Relaxed structures from a DFT study of a free-standing (10-10) film of 6 cation layers cut from wurtzite (P63mc) ZnO; 2×1 cell, with 2 NH3 taken up on each face per 34 Å² cell

They can include metastable forms, forms that only their symmetry keeps from distorting, and reference structures, such as a clean host or a free molecule. Many lattices were held, and may come from another functional. Learned potentials proposed many of the starting structures, and made any amorphous part.

A film (12 H, 4 N, 24 O and 24 Zn atoms), relaxed in r2SCAN+rVV10:
64
Lattice="6.4613 0 0 0 5.2 0 0 0 34.1" pbc="T T F"
H 3.149 4.153 7
H 6.38 4.153 7
H 1.311 4.191 7.849
H 4.542 4.191 7.849
N 0.306 4.085 7.934
N 3.537 4.085 7.934
H 0.138 3.125 8.361
H 3.368 3.125 8.361
O 3.216 1.976 9.558
O 6.447 1.976 9.558
Zn 3.212 0.076 9.664
Zn 6.443 0.076 9.664
Zn 1.605 2.561 10.501
Zn 4.836 2.561 10.501
O 1.608 4.555 10.521
O 4.839 4.555 10.521
O 1.61 1.949 12.382
O 4.841 1.949 12.382
Zn 1.612 5.174 12.398
Zn 4.843 5.174 12.398
Zn 3.225 2.573 13.311
Zn 6.456 2.573 13.311
O 3.228 4.549 13.323
O 6.458 4.549 13.324
O 3.23 1.955 15.181
O 6.461 1.955 15.181
Zn 0 5.18 15.189
Zn 3.23 5.18 15.189
Zn 1.614 2.582 16.112
Zn 4.845 2.582 16.112
O 1.615 4.557 16.121
O 4.846 4.557 16.121
O 1.618 1.961 17.979
O 4.849 1.961 17.979
Zn 1.619 5.185 17.986
Zn 4.849 5.185 17.986
Zn 0.003 2.588 18.909
Zn 3.233 2.588 18.909
O 0.003 4.563 18.919
O 3.234 4.563 18.919
O 0.005 1.966 20.776
O 3.235 1.966 20.777
Zn 0.008 5.189 20.788
Zn 3.238 5.189 20.788
Zn 1.62 2.593 21.701
Zn 4.851 2.593 21.701
O 1.623 4.569 21.718
O 4.853 4.569 21.718
O 1.623 1.978 23.578
O 4.853 1.978 23.578
Zn 1.626 5.184 23.598
Zn 4.857 5.184 23.598
Zn 0.019 2.7 24.435
Zn 3.249 2.7 24.435
O 0.015 4.6 24.542
O 3.246 4.6 24.542
H 3.092 0.55 25.739
H 6.323 0.55 25.739
N 2.923 1.51 26.165
N 6.154 1.51 26.165
H 1.919 1.617 26.25
H 5.149 1.617 26.25
H 0.08 1.579 27.1
H 3.311 1.579 27.1

A film (12 H, 4 N, 24 O and 24 Zn atoms), relaxed in r2SCAN+rVV10:
64
Lattice="6.4613 0 0 0 5.2 0 0 0 34.2" pbc="T T F"
H 0.138 5.006 7.019
H 3.468 4.424 7.117
H 5.566 3.908 7.561
H 1.941 4.122 7.724
N 6.455 4.348 7.783
N 2.948 4.183 7.952
H 3.21 3.239 8.293
H 0.096 2.459 8.82
Zn 3.199 0.103 9.639
Zn 6.429 5.159 9.55
O 0.024 2.015 9.685
O 3.239 2.012 9.653
Zn 1.717 2.684 10.629
Zn 4.776 2.674 10.601
O 1.57 4.648 10.604
O 4.827 4.644 10.584
Zn 4.839 0.072 12.447
Zn 1.597 0.074 12.458
O 1.611 2.051 12.476
O 4.853 2.05 12.458
Zn 3.236 2.676 13.402
Zn 6.458 2.683 13.402
O 3.222 4.652 13.389
O 6.445 4.655 13.401
Zn 3.221 0.075 15.256
Zn 6.45 0.079 15.264
O 3.225 2.051 15.263
O 6.453 2.054 15.266
Zn 1.608 2.678 16.195
Zn 4.838 2.678 16.199
O 1.607 4.653 16.193
O 4.834 4.653 16.197
Zn 1.605 0.076 18.06
Zn 4.834 0.077 18.062
O 1.605 2.052 18.06
O 4.835 2.052 18.063
Zn 3.219 2.677 18.994
Zn 6.451 2.677 18.993
O 3.219 4.652 18.996
O 6.451 4.652 18.994
Zn 3.219 0.073 20.864
Zn 6.45 0.073 20.863
O 3.217 2.05 20.859
O 6.448 2.05 20.858
Zn 1.601 2.677 21.785
Zn 4.832 2.677 21.784
O 1.604 4.653 21.796
O 4.835 4.653 21.795
Zn 1.604 0.071 23.676
Zn 4.835 0.071 23.675
O 1.602 2.064 23.662
O 4.833 2.064 23.661
Zn 3.229 2.786 24.517
Zn 6.459 2.786 24.518
O 3.224 4.686 24.619
O 6.455 4.686 24.619
H 3.074 0.633 25.818
H 6.305 0.633 25.818
N 2.905 1.592 26.246
N 6.136 1.592 26.246
H 1.901 1.697 26.332
H 5.131 1.697 26.333
H 0.063 1.658 27.181
H 3.294 1.658 27.181

A film (12 H, 4 N, 24 O and 24 Zn atoms), relaxed in r2SCAN+rVV10:
64
Lattice="6.4613 0 0 0 5.2 0 0 0 34.2" pbc="T T F"
H 6.338 4.977 6.988
H 3.007 4.383 7.086
H 0.901 3.867 7.52
H 4.535 4.077 7.691
N 0.015 4.311 7.745
N 3.528 4.137 7.919
H 3.264 3.193 8.257
H 6.38 2.407 8.793
Zn 0.043 5.108 9.518
Zn 3.275 0.051 9.61
O 3.233 1.96 9.625
O 6.449 1.964 9.658
Zn 1.698 2.619 10.578
Zn 4.756 2.63 10.602
O 1.646 4.589 10.55
O 4.904 4.593 10.574
Zn 1.63 0.004 12.415
Zn 4.873 0.007 12.433
O 1.617 1.983 12.431
O 4.86 1.985 12.448
Zn 0.013 2.612 13.378
Zn 3.234 2.6 13.379
O 0.026 4.584 13.372
O 3.247 4.578 13.357
O 0.015 1.972 15.238
O 3.24 1.968 15.238
Zn 0.018 5.197 15.237
Zn 3.242 5.191 15.225
Zn 1.627 2.592 16.177
Zn 4.859 2.592 16.167
O 1.632 4.567 16.169
O 4.859 4.567 16.159
O 1.627 1.965 18.04
O 4.863 1.965 18.031
Zn 1.628 5.189 18.034
Zn 4.858 5.189 18.023
Zn 0.012 2.586 18.976
Zn 3.248 2.59 18.963
O 0.009 4.563 18.962
O 3.245 4.565 18.96
O 0.016 1.967 20.843
O 3.255 1.971 20.827
Zn 0.003 5.189 20.822
Zn 3.242 5.197 20.822
Zn 1.642 2.594 21.767
Zn 4.859 2.589 21.785
O 1.628 4.572 21.753
O 4.847 4.569 21.769
Zn 1.526 0.02 23.598
Zn 4.928 0.005 23.621
O 1.674 1.982 23.626
O 4.877 1.975 23.65
O 3.218 4.553 24.543
Zn 0.045 2.641 24.588
O 0.003 4.55 24.574
Zn 3.274 2.498 24.682
H 3.15 4.997 25.407
H 0.033 0.583 25.941
N 0.298 1.527 26.279
H 1.304 1.466 26.507
N 3.247 1.697 26.453
H 4.134 1.254 26.677
H 6.238 1.773 27.112
H 3.108 2.361 27.212
